Relaxed point defects in MgIn2O4 (Fd-3m)

Each is one defect in a periodic cell, named by the atoms that it adds and removes. Nearby atoms may have rearranged, and its site needn't be the most stable one. Unless it was free, the lattice is the bulk crystal's, which may come from another functional.

O in place of one Mg atom (In24Mg11O49, charge +2), loosely relaxed in r2SCAN:
84
Lattice="-8.9445 -4.4722 4.4722 -4.4722 4.4722 8.9445 -4.4722 8.9445 -4.4722" pbc="T T T"
In -4.451 6.629 -2.254
O -6.593 6.817 -2.216
O -11.022 4.305 -0.154
O -4.501 6.818 -0.113
O -6.603 8.9 -0.103
In -2.276 2.261 -0.01
In -8.918 4.464 -0.007
O -6.741 4.554 0.048
In -6.688 6.709 -0.031
O -4.429 2.179 0.07
O -8.88 6.675 0.081
Mg -7.802 1.107 1.127
Mg -7.831 10.073 1.076
O -12.39 5.513 1.443
O -11.628 6.287 2.149
O -4.457 0.043 2.207
In -2.32 0.024 2.228
O -11.257 2.192 2.176
In -4.477 2.239 2.239
O -2.274 2.17 2.2
In -6.68 4.476 2.226
O -8.901 4.578 2.187
In -8.807 6.715 2.226
O -6.684 6.685 2.161
O -9.007 -0.031 2.268
O -6.661 2.303 2.285
O -4.513 4.425 2.279
O -13.25 4.65 2.251
O -9.053 8.836 2.259
Mg -10.079 3.377 3.342
Mg -5.637 -1.14 3.378
Mg -5.553 7.824 3.39
O -9.11 -2.071 4.328
O -9.058 6.743 4.345
O -11.135 8.831 4.349
O -11.165 -0.015 4.404
O -4.537 2.287 4.413
O -6.658 4.444 4.394
In -8.969 0.043 4.459
O -8.899 2.209 4.521
In -6.721 2.269 4.458
O -11.24 4.55 4.549
In -4.461 4.475 4.47
O -13.329 6.645 4.55
In -8.941 8.937 4.46
O -6.785 8.973 4.507
O -8.907 11.113 4.533
O -6.768 0.056 4.567
In -13.411 4.477 4.589
In -11.174 6.708 4.612
Mg -12.291 1.132 5.596
Mg -7.825 5.571 5.582
Mg -12.296 10.075 5.562
O -4.408 4.528 6.637
O -8.919 8.953 6.634
O -8.853 0.049 6.662
In -6.71 0.146 6.7
In -8.956 2.267 6.698
O -6.754 2.261 6.659
O -13.346 4.529 6.713
O -15.596 6.714 6.73
O -11.225 6.652 6.725
O -6.687 6.764 6.73
O -13.418 8.898 6.743
In -6.703 8.93 6.698
O -11.126 2.288 6.762
O -8.996 4.441 6.762
In -11.168 4.46 6.768
In -13.42 6.722 6.756
Mg -10.037 -1.128 7.827
Mg -5.56 3.418 7.844
Mg -10.053 7.817 7.864
O -8.97 2.291 8.878
O -11.112 4.407 8.919
In -15.637 6.672 8.924
O -13.439 6.74 8.911
O -11.213 0.039 8.989
O -13.345 2.18 8.998
In -11.158 2.222 8.957
In -8.942 4.471 8.952
O -6.752 4.538 9.033
O -11.227 2.171 11.123
In -11.169 -0.014 11.155
In -13.415 2.235 11.163

O in place of one Mg atom (In24Mg11O49, charge -2), loosely relaxed in r2SCAN:
84
Lattice="-8.9445 -4.4722 4.4722 -4.4722 4.4722 8.9445 -4.4722 8.9445 -4.4722" pbc="T T T"
O -6.695 6.682 -2.221
In -4.487 6.694 -2.242
In -6.735 8.906 -2.227
O -11.023 4.3 -0.175
In -2.229 2.235 0.001
In -8.96 4.474 -0.019
O -6.76 4.49 0.042
O -8.808 6.649 -0.016
In -6.684 6.677 -0.042
O -4.535 6.693 -0.014
O -6.711 8.858 -0.016
O -4.427 2.172 0.052
Mg -7.816 1.112 1.116
Mg -7.827 10.07 1.098
O -10.897 7.016 1.632
O -9.013 -0.026 2.228
O -4.452 0.022 2.192
O -11.246 2.156 2.177
In -4.479 2.208 2.24
O -2.321 2.171 2.193
O -8.877 4.549 2.184
In -6.706 4.475 2.208
In -8.879 6.738 2.185
O -6.727 6.652 2.18
O -6.657 2.305 2.259
O -4.528 4.404 2.288
O -8.967 8.936 2.289
O -13.629 4.266 2.418
O -11.72 6.177 2.534
Mg -10.147 3.424 3.298
Mg -5.644 -1.169 3.419
Mg -5.593 7.819 3.368
O -9.112 -2.061 4.295
O -11.171 -0.023 4.413
In -8.95 0.011 4.438
O -6.766 0.171 4.445
In -6.745 2.296 4.444
O -4.545 2.294 4.417
O -6.664 4.454 4.398
O -9.035 6.748 4.367
O -11.145 8.851 4.359
O -8.932 2.223 4.494
In -13.443 4.448 4.478
In -4.458 4.466 4.461
In -11.226 6.665 4.501
In -8.958 8.935 4.46
O -6.777 8.98 4.516
O -8.918 11.093 4.508
O -11.253 4.447 4.623
O -13.435 6.63 4.612
Mg -12.301 1.104 5.606
Mg -7.862 5.591 5.566
Mg -12.309 10.023 5.553
O -8.876 0.083 6.642
O -6.765 2.252 6.646
O -4.43 4.514 6.618
O -8.917 8.97 6.639
In -6.687 0.091 6.661
In -8.966 2.249 6.679
In -11.209 4.449 6.743
O -13.378 4.493 6.682
O -11.225 6.639 6.671
O -15.617 6.711 6.739
In -13.437 6.684 6.736
O -6.715 6.759 6.711
In -15.648 8.917 6.7
O -13.435 8.862 6.712
In -6.719 8.936 6.706
O -11.141 2.259 6.788
O -9.012 4.426 6.758
Mg -9.991 -1.191 7.778
Mg -10.064 7.81 7.828
Mg -5.558 3.397 7.857
O -8.988 2.274 8.868
O -11.12 4.401 8.907
In -8.94 4.456 8.947
In -15.663 6.707 8.94
O -13.434 6.72 8.893
O -11.212 0.017 8.972
O -13.359 2.174 8.988
In -11.165 2.203 8.958
O -6.79 4.516 8.989
O -11.228 2.173 11.107
In -13.429 2.231 11.178

O in place of one Mg atom (In24Mg11O49, charge +1, atomic moments summing to 0.9 μB), loosely relaxed in r2SCAN:
84
Lattice="-8.9445 -4.4722 4.4722 -4.4722 4.4722 8.9445 -4.4722 8.9445 -4.4722" pbc="T T T"
In -4.438 6.646 -2.253
O -6.587 6.82 -2.218
O -10.991 4.279 -0.193
O -4.511 6.811 -0.104
O -6.613 8.895 -0.097
In -2.263 2.273 -0.023
In -8.926 4.46 -0.02
O -6.741 4.552 0.044
In -6.698 6.707 -0.034
O -4.422 2.179 0.071
O -8.884 6.679 0.077
Mg -7.803 1.11 1.118
Mg -7.832 10.062 1.078
O -12.37 5.519 1.545
O -9.008 -0.01 2.244
O -4.445 0.043 2.206
In -2.293 0.033 2.23
O -11.253 2.192 2.172
In -4.473 2.245 2.243
O -2.283 2.176 2.201
In -6.683 4.472 2.222
O -8.893 4.566 2.186
In -8.824 6.699 2.222
O -6.695 6.683 2.162
O -6.655 2.299 2.281
O -4.516 4.431 2.282
O -13.267 4.623 2.343
O -11.583 6.321 2.25
O -9.063 8.824 2.256
Mg -10.081 3.373 3.339
Mg -5.636 -1.139 3.372
Mg -5.559 7.822 3.392
O -9.138 -2.04 4.299
O -9.063 6.744 4.341
O -11.132 8.826 4.344
O -11.189 0.008 4.397
In -8.979 0.034 4.445
O -4.537 2.283 4.417
O -6.665 4.441 4.393
O -8.899 2.206 4.517
In -6.72 2.267 4.452
In -4.466 4.476 4.473
In -8.941 8.945 4.459
O -6.79 8.98 4.496
O -8.915 11.12 4.527
O -6.765 0.057 4.561
In -13.412 4.474 4.602
O -11.231 4.532 4.57
O -13.34 6.647 4.562
In -11.186 6.693 4.609
Mg -12.299 1.137 5.595
Mg -7.833 5.577 5.574
Mg -12.282 10.071 5.554
O -4.416 4.527 6.632
O -8.924 8.964 6.628
O -8.861 0.06 6.664
In -6.723 0.129 6.694
In -8.961 2.265 6.696
O -6.753 2.254 6.655
O -13.346 4.52 6.718
O -15.596 6.693 6.712
O -11.213 6.65 6.722
O -6.71 6.771 6.704
In -15.64 8.928 6.685
O -13.395 8.901 6.718
In -6.702 8.933 6.689
O -11.13 2.286 6.769
O -8.991 4.437 6.761
In -11.167 4.462 6.77
In -13.419 6.726 6.751
Mg -10.038 -1.128 7.825
Mg -5.559 3.421 7.841
Mg -10.047 7.82 7.859
O -8.963 2.289 8.878
O -11.103 4.407 8.919
In -15.636 6.682 8.917
O -13.42 6.729 8.899
O -11.217 0.038 8.984
O -13.347 2.18 8.997
In -11.157 2.221 8.96
In -8.934 4.465 8.951
O -6.749 4.537 9.032
O -11.222 2.179 11.117
In -13.419 2.243 11.172

O in place of one Mg atom (In24Mg11O49, charge -1, atomic moments summing to 0.9 μB), loosely relaxed in r2SCAN:
84
Lattice="-8.9445 -4.4722 4.4722 -4.4722 4.4722 8.9445 -4.4722 8.9445 -4.4722" pbc="T T T"
O -6.692 6.697 -2.216
In -4.483 6.684 -2.234
In -6.711 8.924 -2.233
O -11.015 4.289 -0.179
In -2.238 2.245 -0.01
In -8.951 4.453 -0.024
O -6.767 4.504 0.049
O -8.858 6.652 0.044
In -6.698 6.686 -0.045
O -4.539 6.695 -0.012
O -6.707 8.858 -0.02
O -4.426 2.175 0.058
Mg -7.809 1.103 1.107
Mg -7.838 10.057 1.092
O -11.012 6.855 1.653
O -9.005 -0.018 2.23
O -4.432 0.027 2.192
O -11.245 2.154 2.175
In -4.462 2.21 2.243
O -2.299 2.179 2.191
O -8.889 4.542 2.189
In -6.693 4.461 2.21
O -6.719 6.648 2.183
In -8.848 6.712 2.219
O -6.65 2.291 2.261
O -4.522 4.401 2.291
O -9.014 8.879 2.272
O -13.587 4.276 2.427
O -12.003 6.382 2.477
Mg -10.11 3.369 3.315
Mg -5.619 -1.153 3.382
Mg -5.577 7.817 3.367
O -9.118 -2.056 4.283
O -11.149 8.824 4.335
O -11.171 -0.016 4.408
In -8.956 0.013 4.437
In -6.735 2.289 4.435
O -4.545 2.287 4.419
O -6.666 4.447 4.392
O -9.067 6.738 4.364
O -6.75 0.134 4.493
O -8.914 2.21 4.501
In -13.445 4.433 4.499
In -4.457 4.464 4.463
In -8.955 8.935 4.464
O -6.788 8.969 4.501
O -8.924 11.09 4.505
O -11.229 4.507 4.568
O -13.391 6.637 4.597
In -11.208 6.68 4.579
Mg -12.304 1.099 5.605
Mg -7.851 5.579 5.57
Mg -12.309 10.033 5.551
O -8.844 0.08 6.646
O -6.754 2.272 6.644
O -4.419 4.521 6.619
O -8.924 8.965 6.631
In -6.676 0.144 6.664
In -8.961 2.254 6.68
In -11.196 4.445 6.738
O -13.362 4.495 6.675
O -11.23 6.639 6.708
O -15.623 6.699 6.729
In -13.452 6.685 6.746
O -6.715 6.76 6.699
In -15.64 8.918 6.693
O -13.424 8.863 6.71
In -6.714 8.929 6.7
O -11.134 2.267 6.769
O -9.011 4.427 6.752
Mg -10.002 -1.167 7.788
Mg -10.057 7.819 7.847
Mg -5.55 3.416 7.856
O -8.98 2.276 8.862
O -11.111 4.396 8.9
In -8.933 4.46 8.949
In -15.663 6.696 8.935
O -13.436 6.708 8.894
O -11.209 0.022 8.97
O -13.351 2.173 8.982
In -11.16 2.204 8.953
O -6.778 4.524 8.992
O -11.218 2.176 11.107
In -13.425 2.24 11.166

O in place of one In atom (In23Mg12O49, charge +1, atomic moments summing to 1.7 μB), loosely relaxed in r2SCAN:
84
Lattice="-8.9445 -4.4722 4.4722 -4.4722 4.4722 8.9445 -4.4722 8.9445 -4.4722" pbc="T T T"
In -4.498 6.676 -2.307
O -6.661 6.764 -2.193
O -11.155 4.38 -0.065
O -4.542 6.718 -0.088
O -6.658 8.869 -0.085
In -2.245 2.25 0.002
In -9.007 4.45 0.038
O -8.91 6.632 0.014
In -6.721 6.681 -0.024
O -4.441 2.164 0.051
O -6.83 4.499 0.062
Mg -7.804 10.095 1.037
Mg -7.857 1.095 1.111
Mg -12.299 5.574 1.095
O -11.266 2.147 2.136
O -8.977 8.913 2.077
O -4.418 0.049 2.178
In -2.228 0.012 2.216
In -4.497 2.238 2.222
O -2.302 2.197 2.178
In -6.742 4.478 2.24
O -6.769 6.655 2.182
In -8.91 6.823 2.179
In -11.063 8.989 2.181
O -8.997 -0.063 2.297
O -6.694 2.299 2.269
O -13.462 4.415 2.282
O -4.556 4.426 2.268
O -8.933 4.618 2.256
O -11.103 6.786 2.293
Mg -5.594 -1.107 3.34
Mg -10.082 3.296 3.316
Mg -5.552 7.793 3.319
O -8.997 -2.191 4.425
O -11.122 -0.052 4.409
In -6.726 2.243 4.448
O -4.549 2.313 4.389
O -6.685 4.441 4.426
In -4.473 4.481 4.449
In -11.301 6.58 4.397
In -8.941 -0.019 4.481
O -6.768 0.06 4.49
O -8.904 2.167 4.524
In -13.447 4.412 4.456
O -11.229 4.469 4.503
O -13.404 6.641 4.506
O -9.124 7.104 4.517
O -10.81 8.762 4.519
O -6.594 8.966 4.522
O -8.927 11.271 4.513
O -9.38 8.516 4.758
Mg -12.311 1.098 5.567
Mg -7.734 5.525 5.717
Mg -12.372 10.143 5.71
O -13.354 4.5 6.618
O -4.429 4.54 6.627
O -11.252 6.624 6.59
O -8.787 0.032 6.712
In -8.941 2.216 6.704
O -6.763 2.195 6.654
O -11.119 2.257 6.75
In -11.186 4.436 6.702
In -13.436 6.685 6.717
O -15.601 6.756 6.707
In -6.72 8.921 6.655
O -9.004 4.412 6.753
O -6.647 6.757 6.772
O -13.464 8.87 6.761
O -8.909 8.97 6.9
Mg -10.074 -1.112 7.805
Mg -5.607 3.398 7.794
Mg -10.161 7.745 7.887
In -11.177 2.219 8.938
O -8.978 2.267 8.892
O -11.134 4.409 8.88
In -8.954 4.461 8.95
In -15.748 6.615 8.865
O -13.505 6.747 8.894
O -11.228 0.044 8.982
O -13.352 2.176 8.986
O -6.779 4.54 8.979
O -11.213 2.173 11.119
In -11.189 -0.014 11.17
In -13.399 2.244 11.179

O in place of one In atom (In23Mg12O49, charge -1), loosely relaxed in r2SCAN:
84
Lattice="-8.9445 -4.4722 4.4722 -4.4722 4.4722 8.9445 -4.4722 8.9445 -4.4722" pbc="T T T"
In -6.663 8.941 -2.246
In -4.481 6.577 -2.144
O -6.659 6.779 -2.13
O -6.591 8.933 -0.08
In -2.228 2.239 -0.001
O -11.198 4.305 -0.047
In -6.718 6.732 0.045
O -4.529 6.816 0.022
O -4.413 2.137 0.083
In -8.985 4.469 0.051
O -6.796 4.53 0.073
O -8.9 6.617 0.068
Mg -7.867 1.085 1.112
Mg -12.265 5.576 1.148
Mg -7.8 10.073 1.052
O -9.004 8.863 1.913
O -11.269 2.163 2.128
In -11.052 8.962 2.139
O -4.391 0.026 2.198
In -4.458 2.221 2.235
O -2.248 2.18 2.193
O -6.66 2.275 2.243
O -8.902 4.548 2.204
In -6.72 4.472 2.231
O -6.695 6.647 2.199
O -9.033 -0.081 2.276
O -13.434 4.349 2.257
O -4.518 4.401 2.263
O -11.114 6.795 2.336
In -8.852 6.823 2.352
Mg -10.083 3.347 3.316
Mg -5.551 7.833 3.35
Mg -5.563 -1.123 3.392
O -8.971 -2.218 4.433
O -11.084 -0.079 4.428
In -8.955 -0.01 4.447
O -6.802 0.061 4.433
In -6.725 2.23 4.412
O -4.523 2.302 4.388
O -6.64 4.402 4.411
In -13.368 4.503 4.448
In -4.461 4.466 4.443
O -8.973 6.643 4.441
O -11.005 9.231 4.423
O -8.911 2.186 4.499
O -11.214 4.511 4.523
O -13.24 6.727 4.522
In -11.023 6.722 4.512
O -6.605 8.973 4.517
O -9.546 9.523 4.511
O -9.226 10.985 4.514
Mg -12.306 1.085 5.537
Mg -7.831 5.564 5.579
Mg -12.35 10.171 5.708
O -6.778 2.197 6.587
O -4.417 4.502 6.643
O -13.333 4.551 6.643
In -6.821 8.839 6.603
O -8.8 0.045 6.668
In -8.945 2.208 6.688
In -11.168 4.455 6.697
O -15.593 6.749 6.738
In -13.381 6.722 6.714
O -11.205 6.668 6.673
In -15.654 8.919 6.719
O -11.123 2.255 6.755
O -8.989 4.386 6.78
O -6.633 6.666 6.775
O -13.47 8.903 6.775
O -8.842 9.005 7.07
Mg -5.707 3.41 7.712
Mg -10.002 -1.108 7.814
Mg -10.073 7.81 7.911
In -11.173 2.213 8.942
O -8.994 2.278 8.896
O -11.134 4.399 8.89
In -15.655 6.551 8.905
O -13.453 6.77 8.885
O -11.209 0.027 8.993
O -13.336 2.158 8.994
In -8.95 4.458 8.959
O -6.761 4.514 8.994
O -11.209 2.159 11.139
In -13.404 2.232 11.183

O in place of one In atom (In23Mg12O49, charge -3), loosely relaxed in r2SCAN:
84
Lattice="-8.9445 -4.4722 4.4722 -4.4722 4.4722 8.9445 -4.4722 8.9445 -4.4722" pbc="T T T"
In -4.528 6.628 -2.344
O -6.727 6.795 -2.193
O -11.155 4.426 -0.063
O -4.537 6.813 -0.075
O -6.642 8.906 -0.083
In -2.232 2.274 0.009
In -8.989 4.476 0.018
O -8.89 6.646 0.036
In -6.709 6.709 -0.02
O -4.434 2.179 0.062
O -6.789 4.524 0.073
Mg -7.926 1.132 1.096
Mg -12.271 5.593 1.142
Mg -7.808 10.069 1.067
O -9.03 8.91 1.97
O -8.905 4.526 2.136
In -2.221 0.019 2.23
O -4.433 0.074 2.206
O -11.245 2.201 2.18
O -2.288 2.22 2.192
In -4.49 2.265 2.215
O -6.718 6.67 2.15
O -9.018 -0.052 2.301
O -6.68 2.284 2.265
O -13.48 4.438 2.273
O -4.534 4.444 2.25
In -6.759 4.499 2.259
O -11.11 6.776 2.316
In -8.908 6.85 2.287
In -11.075 9.025 2.348
Mg -10.086 3.417 3.328
Mg -5.581 7.832 3.337
Mg -5.587 -1.095 3.417
O -8.663 6.033 4.267
O -8.985 -2.191 4.429
O -11.115 -0.052 4.405
O -4.494 2.301 4.373
O -6.566 4.338 4.423
In -13.394 4.485 4.431
In -4.429 4.465 4.439
O -11.555 8.949 4.365
In -8.962 0.028 4.455
O -6.797 0.064 4.53
O -8.898 2.235 4.517
In -6.692 2.197 4.461
O -11.232 4.612 4.518
O -13.416 6.644 4.539
In -11.208 6.883 4.524
O -6.486 9.021 4.536
O -8.907 11.328 4.524
O -9.173 7.432 4.591
Mg -12.327 1.126 5.493
Mg -12.384 10.105 5.618
Mg -7.651 5.385 5.742
O -8.901 0.077 6.607
O -6.777 2.278 6.64
O -13.353 4.518 6.63
O -4.434 4.559 6.624
In -6.846 8.901 6.587
In -8.952 2.218 6.714
O -11.153 2.298 6.73
In -11.178 4.5 6.674
In -13.453 6.705 6.716
O -11.271 6.662 6.713
O -15.624 6.787 6.703
O -9.005 4.392 6.82
O -6.633 6.709 6.791
O -13.51 8.907 6.779
O -8.885 9.057 6.986
Mg -10 -1.079 7.83
Mg -5.582 3.385 7.843
Mg -10.087 7.844 7.844
In -11.208 2.264 8.93
O -9.056 2.334 8.906
O -11.176 4.444 8.887
In -15.776 6.611 8.898
O -13.509 6.788 8.869
O -11.208 0.077 8.989
O -13.359 2.168 8.985
In -8.984 4.488 8.978
O -6.798 4.561 8.99
O -11.226 2.217 11.132
In -11.2 0.014 11.203
In -13.415 2.273 11.183

O in place of one In atom (In23Mg12O49, charge -5), loosely relaxed in r2SCAN:
84
Lattice="-8.9445 -4.4722 4.4722 -4.4722 4.4722 8.9445 -4.4722 8.9445 -4.4722" pbc="T T T"
In -4.515 6.595 -2.351
O -6.705 6.757 -2.201
In -6.643 8.97 -2.233
O -4.545 6.724 -0.065
O -6.57 8.853 -0.087
In -2.205 2.275 0.03
O -11.143 4.377 -0.043
In -6.705 6.672 0.009
O -4.404 2.194 0.086
In -8.964 4.407 0.062
O -6.725 4.483 0.101
O -8.809 6.496 0.056
Mg -7.745 10.088 0.972
Mg -7.869 1.146 1.144
Mg -12.29 5.558 1.124
O -9.118 8.797 1.209
O -8.829 4.441 2.133
O -11.232 2.181 2.182
O -2.237 2.212 2.198
In -4.41 2.298 2.249
O -11.177 6.718 2.235
O -6.712 6.679 2.22
O -9.038 -0.042 2.267
O -4.373 0.102 2.281
O -6.61 2.297 2.29
O -13.457 4.378 2.27
In -6.727 4.502 2.283
O -4.493 4.48 2.275
In -8.896 6.932 2.433
In -11.041 8.984 2.371
Mg -10.008 3.534 3.405
Mg -5.533 7.836 3.361
Mg -5.354 -0.895 3.848
O -9.625 8.408 3.784
O -9.059 5.906 4.35
O -12.199 8.8 4.297
O -8.996 -2.187 4.417
O -11.148 -0.043 4.376
In -9.002 0.097 4.414
O -4.459 2.382 4.388
In -13.351 4.409 4.448
O -6.913 0.152 4.47
In -6.664 2.237 4.496
O -8.873 2.309 4.541
O -6.53 4.397 4.451
In -4.371 4.508 4.453
In -10.976 6.93 4.515
O -6.538 8.986 4.51
O -8.89 11.378 4.524
O -11.28 4.447 4.584
O -13.357 6.498 4.605
Mg -12.27 1.147 5.546
Mg -7.775 5.46 5.638
Mg -12.44 10.089 5.67
O -8.944 0.151 6.503
O -4.408 4.561 6.639
In -6.838 8.894 6.576
In -8.917 2.238 6.749
O -6.731 2.251 6.681
O -13.313 4.483 6.688
In -11.133 4.502 6.687
In -13.405 6.672 6.708
O -11.193 6.679 6.7
O -15.616 6.756 6.709
O -11.124 2.299 6.803
O -6.641 6.703 6.772
O -13.5 8.853 6.843
In -15.645 8.969 6.772
O -8.963 4.398 6.883
O -8.904 8.987 6.876
Mg -5.571 3.411 7.842
Mg -10.053 7.836 7.88
Mg -9.56 -0.887 8.068
O -11.138 4.48 8.921
In -15.765 6.593 8.898
O -13.478 6.722 8.866
O -11.131 0.104 9.042
O -13.326 2.194 9.012
In -11.164 2.298 9.005
O -9.025 2.382 8.953
In -8.959 4.508 9.043
O -6.774 4.56 9.003
O -11.212 2.215 11.181
In -13.383 2.277 11.21

O in place of one In atom (In23Mg12O49, charge +2, atomic moments summing to 0.8 μB), loosely relaxed in r2SCAN:
84
Lattice="-8.9445 -4.4722 4.4722 -4.4722 4.4722 8.9445 -4.4722 8.9445 -4.4722" pbc="T T T"
In -4.492 6.694 -2.309
O -6.653 6.767 -2.19
O -11.156 4.388 -0.056
O -4.539 6.704 -0.101
O -6.66 8.861 -0.077
O -4.44 2.173 0.045
In -2.245 2.246 0.004
In -9.001 4.445 0.03
O -8.911 6.644 0.026
In -6.712 6.678 -0.022
O -6.83 4.501 0.061
Mg -7.783 10.115 1.023
Mg -7.839 1.093 1.109
Mg -12.31 5.582 1.101
O -11.268 2.137 2.139
O -8.986 8.917 2.101
O -4.421 0.049 2.179
In -2.236 0.021 2.218
In -4.497 2.239 2.219
O -2.307 2.199 2.178
In -6.736 4.471 2.242
O -8.933 4.6 2.246
O -6.788 6.66 2.187
In -8.924 6.78 2.181
O -8.987 -0.06 2.296
O -6.692 2.294 2.276
O -13.467 4.419 2.285
O -4.558 4.428 2.27
O -11.098 6.793 2.3
Mg -5.597 -1.108 3.326
Mg -10.082 3.288 3.324
Mg -5.539 7.78 3.31
O -8.997 -2.181 4.426
O -11.139 -0.049 4.395
O -4.552 2.305 4.394
O -6.681 4.435 4.427
In -4.47 4.479 4.448
In -11.303 6.574 4.402
In -8.952 -0.018 4.478
O -6.751 0.049 4.515
O -8.9 2.155 4.527
In -6.726 2.246 4.451
In -13.445 4.411 4.459
O -11.228 4.468 4.502
O -13.404 6.643 4.505
O -9.113 7.13 4.511
O -10.785 8.771 4.517
O -6.585 8.978 4.515
O -8.91 11.269 4.507
O -9.364 8.533 4.71
Mg -12.311 1.099 5.576
Mg -7.704 5.496 5.742
Mg -12.403 10.176 5.734
O -13.356 4.501 6.615
O -4.432 4.538 6.629
O -11.25 6.627 6.578
O -8.81 0.028 6.705
In -6.644 0.034 6.667
In -8.946 2.217 6.706
O -6.758 2.177 6.661
O -11.12 2.258 6.748
In -11.186 4.435 6.703
In -13.434 6.686 6.708
O -15.602 6.754 6.724
In -6.703 8.922 6.659
O -9.003 4.409 6.754
O -6.644 6.767 6.77
O -13.469 8.873 6.769
O -8.929 8.948 6.816
Mg -10.089 -1.115 7.812
Mg -5.613 3.401 7.792
Mg -10.175 7.73 7.887
In -11.18 2.22 8.935
O -8.983 2.272 8.89
O -11.132 4.41 8.875
In -15.721 6.646 8.883
O -13.499 6.74 8.89
O -11.232 0.044 8.989
O -13.354 2.176 8.992
In -8.956 4.468 8.952
O -6.779 4.539 8.978
O -11.213 2.171 11.119
In -11.193 -0.011 11.171
In -13.395 2.24 11.183

O in place of one In atom (In23Mg12O49, charge -2, atomic moments summing to 0.9 μB), loosely relaxed in r2SCAN:
84
Lattice="-8.9445 -4.4722 4.4722 -4.4722 4.4722 8.9445 -4.4722 8.9445 -4.4722" pbc="T T T"
In -4.542 6.601 -2.373
O -6.723 6.767 -2.201
O -11.149 4.409 -0.067
O -4.547 6.768 -0.089
O -6.663 8.882 -0.078
In -2.229 2.262 0.026
In -8.999 4.45 0.008
O -8.902 6.628 -0.014
In -6.713 6.692 -0.034
O -4.44 2.181 0.065
O -6.809 4.51 0.067
Mg -7.907 1.114 1.102
Mg -12.293 5.565 1.13
Mg -7.834 10.062 1.074
O -9.012 8.887 2.052
In -2.237 -0.001 2.228
O -4.443 0.073 2.195
O -11.261 2.173 2.16
O -2.302 2.203 2.201
In -4.498 2.256 2.223
In -6.757 4.493 2.241
O -8.929 4.581 2.187
O -6.775 6.662 2.17
In -8.962 6.826 2.156
O -8.996 -0.055 2.321
O -6.697 2.3 2.272
O -13.489 4.409 2.273
O -4.55 4.443 2.26
O -11.135 6.786 2.287
In -11.076 9.052 2.347
Mg -10.109 3.363 3.312
Mg -5.571 7.82 3.319
Mg -5.603 -1.09 3.383
O -8.977 -2.194 4.445
O -11.103 -0.055 4.425
O -4.534 2.317 4.388
O -6.647 4.43 4.418
In -13.413 4.452 4.422
In -4.467 4.485 4.449
O -9.045 6.404 4.38
O -11.368 8.888 4.411
In -8.938 0.007 4.487
O -6.774 0.083 4.54
O -8.913 2.223 4.509
In -6.724 2.239 4.465
O -11.234 4.582 4.493
O -13.436 6.629 4.52
In -11.266 6.827 4.462
O -6.482 9.002 4.544
O -8.919 11.321 4.503
O -8.458 7.612 4.952
Mg -12.32 1.114 5.514
Mg -12.349 10.062 5.587
Mg -7.738 5.552 5.685
O -8.882 0.083 6.648
O -6.782 2.28 6.639
O -13.355 4.508 6.612
O -4.422 4.553 6.623
O -11.251 6.662 6.648
In -6.789 8.902 6.633
In -8.956 2.239 6.698
O -11.15 2.3 6.725
In -11.181 4.493 6.664
In -13.456 6.691 6.708
O -15.623 6.767 6.698
O -9.004 4.429 6.777
O -6.595 6.705 6.827
O -13.499 8.882 6.757
O -8.879 8.998 6.934
Mg -10.04 -1.089 7.819
Mg -5.592 3.405 7.83
Mg -10.103 7.82 7.852
In -11.199 2.254 8.923
O -9.034 2.319 8.888
O -11.162 4.441 8.872
In -15.794 6.604 8.878
O -13.509 6.767 8.873
O -11.229 0.072 8.98
O -13.359 2.18 8.983
In -8.973 4.487 8.957
O -6.798 4.553 9
O -11.221 2.203 11.12
In -11.193 -0.001 11.185
In -13.396 2.262 11.195

O in place of one In atom (In23Mg12O49, charge -4, atomic moments summing to 0.9 μB), loosely relaxed in r2SCAN:
84
Lattice="-8.9445 -4.4722 4.4722 -4.4722 4.4722 8.9445 -4.4722 8.9445 -4.4722" pbc="T T T"
In -4.526 6.586 -2.361
O -6.71 6.763 -2.194
In -6.645 8.972 -2.223
O -4.524 6.737 -0.07
O -6.579 8.855 -0.073
In -2.201 2.278 0.035
O -11.145 4.372 -0.033
In -6.689 6.669 0.001
O -4.405 2.187 0.089
In -8.97 4.415 0.072
O -6.746 4.481 0.109
O -8.819 6.517 0.061
Mg -7.754 10.092 0.99
Mg -7.865 1.129 1.139
Mg -12.285 5.572 1.129
O -9.144 8.806 1.307
O -11.242 2.171 2.17
O -2.242 2.213 2.206
In -4.421 2.292 2.249
O -8.87 4.517 2.186
O -6.713 6.673 2.202
O -9.039 -0.04 2.272
O -4.38 0.098 2.28
O -6.63 2.303 2.291
O -13.448 4.372 2.268
In -6.733 4.5 2.288
O -4.507 4.475 2.282
O -11.155 6.742 2.258
In -8.903 6.881 2.342
In -11.059 8.975 2.354
Mg -10.081 3.415 3.332
Mg -5.535 7.828 3.356
Mg -5.365 -0.89 3.812
O -9.503 8.306 3.907
O -12.105 8.806 4.27
O -8.984 -2.183 4.428
O -11.142 -0.04 4.374
In -8.993 0.08 4.422
O -4.478 2.37 4.392
In -13.342 4.415 4.444
O -9.014 6.171 4.398
O -6.9 0.144 4.485
In -6.68 2.24 4.496
O -8.89 2.296 4.524
O -6.562 4.407 4.458
O -11.227 4.517 4.542
In -4.383 4.501 4.462
In -11.07 6.882 4.51
O -6.527 8.989 4.508
O -8.913 11.309 4.5
O -13.351 6.517 4.595
Mg -12.274 1.13 5.548
Mg -7.751 5.501 5.663
Mg -12.423 10.093 5.66
O -8.928 0.144 6.514
O -4.401 4.56 6.643
In -6.842 8.879 6.572
In -8.917 2.239 6.734
O -6.729 2.235 6.683
O -13.305 4.481 6.667
In -11.125 4.501 6.679
In -13.413 6.668 6.724
O -11.211 6.674 6.699
O -15.608 6.762 6.703
O -11.123 2.304 6.784
O -6.624 6.702 6.79
O -13.486 8.855 6.835
In -15.635 8.97 6.771
O -8.956 4.407 6.852
O -8.906 8.989 6.886
Mg -5.572 3.412 7.841
Mg -10.057 7.828 7.879
Mg -9.597 -0.887 8.053
O -9.021 2.37 8.935
O -11.131 4.474 8.906
In -15.773 6.586 8.887
O -13.482 6.736 8.889
O -11.133 0.098 9.036
O -13.324 2.187 9.009
In -11.164 2.292 8.993
In -8.95 4.502 9.03
O -6.769 4.56 9.012
O -11.207 2.213 11.173
In -13.379 2.279 11.212
